Relaxed structures: Fm-3m Pd(100) on Pnma GeSe(100)

7 cells of Pd(100) on 3 of GeSe(100), with [013] along [011]; the film is strained by +1.5% and −3.8% in the plane and +1.9% along its normal. The learned potential PET-MAD placed the film on the substrate, for up to three pairs of terminations. DFT then relaxed up to 6 Å on each side of the interface, with the rest of the substrate held and the rest of the film rigid, and the same atoms of each slab alone.

The interface (Ge30Pd42Se30), relaxed in r2SCAN+rVV10:
102
Lattice="3.7854 4.5711 0 -7.5709 4.5711 0 0 0 50.4" pbc="T T F"
Ge -0.952 2.819 7.001
Ge -4.738 7.391 7.001
Ge -0.952 7.391 7.001
Se -6.628 4.536 7.213
Se -2.842 4.536 7.213
Se 0.943 4.536 7.213
Se -0.948 2.262 9.474
Se -4.734 6.833 9.474
Se -0.948 6.833 9.474
Ge -6.627 5.123 9.69
Ge -2.841 5.123 9.69
Ge 0.944 5.123 9.69
Ge -4.732 4.04 12.517
Ge -0.946 4.04 12.517
Ge 2.839 4.04 12.517
Se -2.839 2.337 12.785
Se 0.946 2.337 12.785
Se -2.839 6.908 12.785
Se -4.732 4.623 15.014
Se -0.946 4.623 15.014
Se 2.839 4.623 15.014
Ge -2.839 1.754 15.281
Ge 0.946 1.754 15.281
Ge -2.839 6.325 15.281
Ge -0.946 2.817 17.97
Ge -4.732 7.388 17.97
Ge -0.946 7.388 17.97
Se -6.625 4.519 18.237
Se -2.839 4.519 18.237
Se 0.946 4.519 18.237
Se -0.946 2.234 20.466
Se -4.732 6.805 20.466
Se -0.946 6.805 20.466
Ge -6.625 5.103 20.733
Ge -2.839 5.103 20.733
Ge 0.946 5.103 20.733
Ge -4.732 4.04 23.422
Ge -0.946 4.04 23.422
Ge 2.839 4.04 23.422
Se -2.839 2.337 23.689
Se 0.946 2.337 23.689
Se -2.839 6.908 23.689
Se -4.732 4.623 25.918
Se -0.946 4.623 25.918
Se 2.839 4.623 25.918
Ge -2.839 1.754 26.186
Ge 0.946 1.754 26.186
Ge -2.839 6.325 26.186
Ge -4.697 7.429 28.69
Ge -0.944 7.405 28.766
Ge -0.681 2.825 29.008
Se -2.739 4.412 29.041
Se -6.652 4.393 29.402
Se 1.136 4.558 29.355
Se -4.866 6.356 31.041
Se -0.769 6.6 31.194
Ge -2.771 5.214 31.415
Se -1.028 2.573 31.513
Ge -6.717 4.157 32.028
Ge 1.539 4.835 31.956
Pd -4.802 7.624 33.186
Pd -2.069 6.953 33.44
Pd -0.355 1.093 33.487
Pd 0.066 3.721 33.474
Pd -2.558 4.318 33.56
Pd -5.148 4.999 33.57
Pd 0.6 6.355 33.566
Pd 1.248 2.085 35.507
Pd -1.485 2.722 35.534
Pd 1.741 4.664 35.472
Pd -3.639 6.025 35.533
Pd -3.137 8.609 35.479
Pd -4.203 3.388 35.586
Pd -0.966 5.354 35.578
Pd -0.406 1.095 37.492
Pd 0.141 3.7 37.507
Pd -2.572 4.372 37.532
Pd -5.288 5.035 37.51
Pd 0.688 6.312 37.518
Pd -2.045 6.995 37.532
Pd -4.736 7.643 37.503
Pd 1.213 2.084 39.492
Pd -1.491 2.737 39.492
Pd -4.194 3.39 39.492
Pd 1.754 4.696 39.492
Pd -0.95 5.349 39.492
Pd -3.654 6.002 39.492
Pd -3.113 8.614 39.492
Pd -0.412 1.098 41.464
Pd 0.129 3.711 41.464
Pd -2.575 4.364 41.464
Pd -5.279 5.016 41.464
Pd 0.669 6.322 41.464
Pd -2.034 6.976 41.464
Pd -4.738 7.629 41.464
Pd 1.21 2.078 43.425
Pd -1.494 2.731 43.425
Pd -4.198 3.384 43.425
Pd 1.751 4.691 43.425
Pd -0.953 5.343 43.425
Pd -3.657 5.997 43.425
Pd -3.116 8.609 43.425

The strained slab of Fm-3m Pd(100) alone (Pd42), relaxed in r2SCAN+rVV10:
42
Lattice="3.7854 4.5711 0 -7.5709 4.5711 0 0 0 23.04" pbc="T T F"
Pd -0.389 1.11 6.608
Pd 0.149 3.723 6.606
Pd -2.55 4.376 6.605
Pd -5.251 5.027 6.607
Pd 0.69 6.335 6.608
Pd -2.015 6.988 6.609
Pd -4.718 7.64 6.61
Pd 1.229 2.089 8.565
Pd -1.474 2.743 8.565
Pd -4.177 3.395 8.566
Pd 1.769 4.702 8.566
Pd -0.934 5.355 8.567
Pd -3.637 6.007 8.567
Pd -3.095 8.62 8.566
Pd -0.393 1.111 10.535
Pd 0.148 3.723 10.536
Pd -2.556 4.375 10.537
Pd -5.26 5.028 10.536
Pd 0.688 6.334 10.536
Pd -2.017 6.987 10.537
Pd -4.721 7.641 10.536
Pd 1.229 2.089 12.502
Pd -1.475 2.742 12.502
Pd -4.179 3.395 12.502
Pd 1.77 4.701 12.502
Pd -0.934 5.354 12.502
Pd -3.638 6.007 12.502
Pd -3.097 8.619 12.502
Pd -0.397 1.104 14.473
Pd 0.144 3.716 14.473
Pd -2.56 4.369 14.473
Pd -5.264 5.022 14.473
Pd 0.685 6.328 14.473
Pd -2.019 6.981 14.473
Pd -4.723 7.634 14.473
Pd 1.226 2.084 16.435
Pd -1.478 2.737 16.435
Pd -4.182 3.39 16.435
Pd 1.766 4.696 16.435
Pd -0.937 5.349 16.435
Pd -3.641 6.002 16.435
Pd -3.1 8.614 16.435
